Relaxed structures from a DFT study of these cases:
- tricarbonyl(trimethylenemethane)ruthenium adsorbed on a full inhibitor layer of butylphosphonic acid (bound by BuPO3H2 → PC4H10O3* + H*; 3.8 per nm²) on bare C54-TiSi2(001)
- the reaction [C4H9O3P]* + Ru(tmm)(CO)3 → [C4H9O3P]Ru(tmm)(CO)2* + CO (Ru(tmm)(CO)3 = tricarbonyl(trimethylenemethane)ruthenium) at a full inhibitor layer of butylphosphonic acid (bound by BuPO3H2 → PC4H10O3* + H*; 3.8 per nm²) on bare C54-TiSi2(001)
- tricarbonyl(trimethylenemethane)ruthenium adsorbed on a full inhibitor layer of butylphosphonic acid (bound by BuPO3H2 → PC4H10O3* + H*; 3.8 per nm²), less one molecule per cell, on bare C54-TiSi2(001)
- the reaction Ru(tmm)(CO)3 → Ru(tmm)(CO)2* + CO* (Ru(tmm)(CO)3 = tricarbonyl(trimethylenemethane)ruthenium) at a full inhibitor layer of butylphosphonic acid (bound by BuPO3H2 → PC4H10O3* + H*; 3.8 per nm²), less one molecule per cell, on bare C54-TiSi2(001)
- the reaction [C4H10O3P]* + Ru(tmm)(CO)3 → [C4H10O3P]Ru(tmm)(CO)2* + CO (Ru(tmm)(CO)3 = tricarbonyl(trimethylenemethane)ruthenium) at a full inhibitor layer of butylphosphonic acid (bound by BuPO3H2 → PC4H10O3* + H*; 3.8 per nm²), less one molecule per cell, on bare C54-TiSi2(001)

They can include metastable forms and reference structures, such as a clean host or a free molecule. Learned potentials proposed many of the starting structures, and made any amorphous part.

A slab (C26H61O17P5RuSi64Ti32), relaxed in r2SCAN+rVV10 with the first 48 atoms held:
206
Lattice="12.5473 0 0 -1.763 12.492 0 0 0 30" pbc="T T F"
Si 4.962 0.254 6
Ti 2.242 0.781 6
Si 12.07 1.307 6
Si 9.447 1.816 6
Ti 6.727 2.342 6
Si 4.008 2.869 6
Si 1.384 3.377 6
Ti 11.212 3.904 6
Si 8.493 4.43 6
Si 5.869 4.939 6
Ti 3.15 5.465 6
Si 0.43 5.992 6
Si 10.354 6.5 6
Ti 7.634 7.027 6
Si 4.915 7.553 6
Si 2.292 8.062 6
Ti -0.428 8.588 6
Si 9.4 9.115 6
Si 6.776 9.623 6
Ti 4.057 10.15 6
Si 1.338 10.676 6
Si -1.286 11.184 6
Ti 8.542 11.711 6
Si 5.822 12.238 6
Ti 0 0 8.127
Si 9.828 0.527 8.127
Si 7.204 1.035 8.127
Ti 4.485 1.562 8.127
Si 1.765 2.088 8.127
Si 11.689 2.596 8.127
Ti 8.97 3.123 8.127
Si 6.25 3.65 8.127
Si 3.627 4.158 8.127
Ti 0.907 4.684 8.127
Si 10.735 5.211 8.127
Si 8.112 5.719 8.127
Ti 5.392 6.246 8.127
Si 2.673 6.773 8.127
Si 0.049 7.281 8.127
Ti 9.877 7.808 8.127
Si 7.158 8.334 8.127
Si 4.534 8.842 8.127
Ti 1.815 9.369 8.127
Si -0.905 9.896 8.127
Si 9.019 10.404 8.127
Ti 6.299 10.931 8.127
Si 3.58 11.457 8.127
Si 0.956 11.965 8.127
Si 8.165 2.003 10.228
Si 5.252 2.713 10.244
Ti 2.684 3.131 10.233
Si 9.868 4.236 10.228
Ti 3.604 7.788 10.224
Ti 8.07 9.38 10.21
Si 9.921 11.37 10.21
Si 0.908 1.043 10.279
Ti 10.754 1.558 10.322
Si -0.006 3.62 10.267
Si 4.437 5.252 10.298
Si 1.834 5.678 10.321
Ti -0.882 6.257 10.274
Si 8.908 6.836 10.276
Si 6.294 7.325 10.25
Si 0.9 8.259 10.27
Si 10.818 8.856 10.264
Si 5.326 9.914 10.28
Si 2.756 10.356 10.291
Ti 0.063 10.896 10.31
Si 7.248 11.929 10.343
Si 3.579 0.543 10.35
Ti 7.178 4.659 10.427
Ti 4.503 12.479 10.395
Si 6.678 2.193 12.047
Si 11.339 0.018 12.218
H 3.956 12.135 12.16
Si 10.199 3.111 12.265
Si -0.384 4.817 12.302
Si 6.673 6.233 12.337
Si 2.896 1.843 12.361
Si 2.103 4.303 12.425
Ti 9.555 5.615 12.411
Si 4.06 6.547 12.366
Si 11.188 7.601 12.389
Si 8.574 8.144 12.368
Ti 5.839 8.659 12.439
Si 3.154 9.073 12.376
Si 0.598 9.397 12.356
Si 7.775 10.575 12.41
Si -0.467 12.35 12.358
Si 5.401 11.214 12.521
Ti 2.116 11.584 12.487
Ti 0.279 2.274 12.596
Ti 4.743 3.961 12.561
Ti 1.381 6.93 12.579
Ti 10.387 10.121 12.579
Ti 8.853 0.822 12.715
Si 8.016 3.855 13.18
H 4.029 2.147 13.36
H 10.687 6.617 13.633
H 5.613 12.249 13.699
H 8.827 5.161 13.986
O 2.491 11.857 14.333
O 12.082 2.028 14.41
O 9.731 1.03 14.467
O 5.002 4.116 14.505
O 1.313 6.84 14.54
O 10.615 10.197 14.459
H 5.171 8.277 14.62
O 7.435 3.541 14.736
H 6.2 6.219 14.856
H 6.853 8.937 14.853
H 3.579 5.408 15.153
P 10.871 1.663 15.305
H 10.226 3.944 15.348
C 5.906 8.678 15.345
P 6.072 3.661 15.53
H 3.226 1.573 15.669
H 7.724 6.374 15.687
H 5.471 9.596 15.738
H 1.962 0.346 15.814
P 2.09 6.923 15.837
C 6.644 6.315 15.855
H 10.043 7.842 15.88
P 2.371 11.921 15.863
O 3.147 5.766 15.953
O 2.915 8.226 15.979
P 10.93 9.997 15.952
C 10.238 3.14 16.092
H 2.528 9.159 16.118
O -0.196 9.324 16.076
C 2.919 0.683 16.231
O 5.739 2.402 16.246
H 8.804 9.044 16.216
H 5.652 0.984 16.265
H 9.197 2.929 16.347
H 0.565 9.946 16.26
C 6.113 7.624 16.431
O 7.565 11.123 16.412
O 3.757 12.447 16.415
O 11.284 0.77 16.472
C 9.807 8.714 16.502
O 2.048 10.581 16.478
H 10.093 12.366 16.478
C 6.301 5.046 16.647
O 10.903 11.281 16.723
H 0.046 7.128 16.921
H 5.151 7.445 16.915
C 6.667 11.505 17.028
H -0.489 3.724 17.108
H 5.351 5.16 17.179
C 0.995 6.683 17.226
H 6.788 8.015 17.201
C 11.001 3.561 17.344
H 0.845 5.601 17.308
H 10.573 5.667 17.281
H 2.196 3.053 17.389
H 7.057 4.775 17.387
H 0.854 1.917 17.475
C 2.778 1.013 17.714
C 1.816 2.174 17.928
H 9.324 4.698 18.045
C 10.409 4.822 17.961
C 9.861 8.365 17.991
H 3.759 1.263 18.131
H 10.968 2.746 18.071
H 9.323 7.421 18.137
Ru 5.231 12.006 18.127
H 2.409 0.131 18.248
C 7.543 1.299 18.335
H 10.898 8.17 18.291
H 3.588 9.679 18.283
H 3.576 6.83 18.446
H 1.629 8.355 18.435
O 7.964 2.346 18.581
C 1.473 7.278 18.553
H 5.328 9.174 18.623
H 8.211 9.584 18.604
C 4.559 9.932 18.693
H 9.761 10.375 18.763
C 9.251 9.419 18.906
H 2.601 5.536 19.113
C 2.731 6.625 19.112
C 10.99 5.117 19.335
H -0.469 5.207 19.293
H 0.658 7.169 19.276
C 1.625 2.503 19.4
H 2.679 11.713 19.374
H 0.933 3.336 19.54
H 10.595 6.043 19.757
C 4.638 10.881 19.755
C 3.67 11.922 19.761
H 1.22 1.644 19.94
H 2.575 2.774 19.871
H 10.757 4.306 20.029
H 6.79 10.607 19.96
C 5.987 11.331 20.019
C 9.311 8.997 20.367
H 5.51 0.22 20.498
C 3.055 7.114 20.516
H 8.761 8.067 20.533
H 3.191 8.198 20.529
H 10.344 8.831 20.684
H 6.132 12.12 20.748
H 3.973 6.66 20.894
H 8.884 9.757 21.024
H 2.249 6.867 21.211
